Relaxed point defects in YCo3Ge2 (P6/mmm)

Each is one defect in a periodic cell, named by the atoms that it adds and removes. Nearby atoms may have rearranged, and its site needn't be the most stable one. Unless it was free, the lattice is the bulk crystal's, which may come from another functional.

One interstitial He atom (Co27Ge18HeY9, net moment 0.1 μB), relaxed in r2SCAN with the lattice free:
55
Lattice="0.0001 -9.091 0 -7.873 -4.5455 0 0 0 -10.8353" pbc="T T T"
Y -2.6 -4.531 -10.603
Co -6.537 -11.35 -9.056
Co -2.6 -9.077 -9.056
Co -6.537 -6.804 -9.056
Co -7.858 -9.077 -9.036
Co -3.908 -6.797 -9.036
Co -1.293 -6.797 -9.036
Co -5.216 -4.532 -9.036
Co -3.908 -2.267 -9.036
Co -1.293 -2.266 -9.036
Ge -5.233 -12.103 -7.24
Ge -7.841 -10.598 -7.24
Ge -2.601 -10.583 -7.24
Y -5.225 -9.077 -7.24
Ge -7.841 -7.557 -7.24
Ge -2.601 -7.572 -7.24
Ge -5.233 -6.052 -7.24
Y -7.849 -4.532 -7.24
Y -2.6 -4.532 -7.24
Co -6.537 -11.35 -5.424
Co -7.858 -9.077 -5.444
Co -2.6 -9.077 -5.424
Co -6.537 -6.804 -5.424
Co -3.908 -6.797 -5.444
Co -1.293 -6.797 -5.444
Co -5.216 -4.532 -5.444
Co -3.908 -2.266 -5.444
Co -1.293 -2.266 -5.444
Y -2.6 -4.531 -3.877
Ge -7.857 -10.587 -3.626
Y -5.225 -9.077 -3.618
Ge -7.857 -7.567 -3.626
Ge -2.6 -7.552 -3.626
Ge -5.217 -6.042 -3.626
Y -7.849 -4.532 -3.618
Ge -5.216 -3.021 -3.626
Ge -2.6 -1.511 -3.626
Co -6.537 -11.349 -1.822
Co -3.956 -11.274 -1.822
Co -7.763 -9.077 -1.822
Co -2.6 -9.077 -1.822
Co -3.957 -6.881 -1.822
Co -1.244 -6.88 -1.822
Co -6.537 -6.805 -1.822
Co -5.313 -4.532 -1.822
He -2.602 -4.532 -1.822
Co -1.245 -2.185 -1.822
Ge -7.857 -10.587 -0.018
Y -5.225 -9.077 -0.026
Ge -7.857 -7.567 -0.018
Ge -2.6 -7.553 -0.019
Ge -5.217 -6.042 -0.019
Y -7.849 -4.532 -0.026
Ge -5.216 -3.021 -0.019
Ge -2.6 -1.511 -0.018
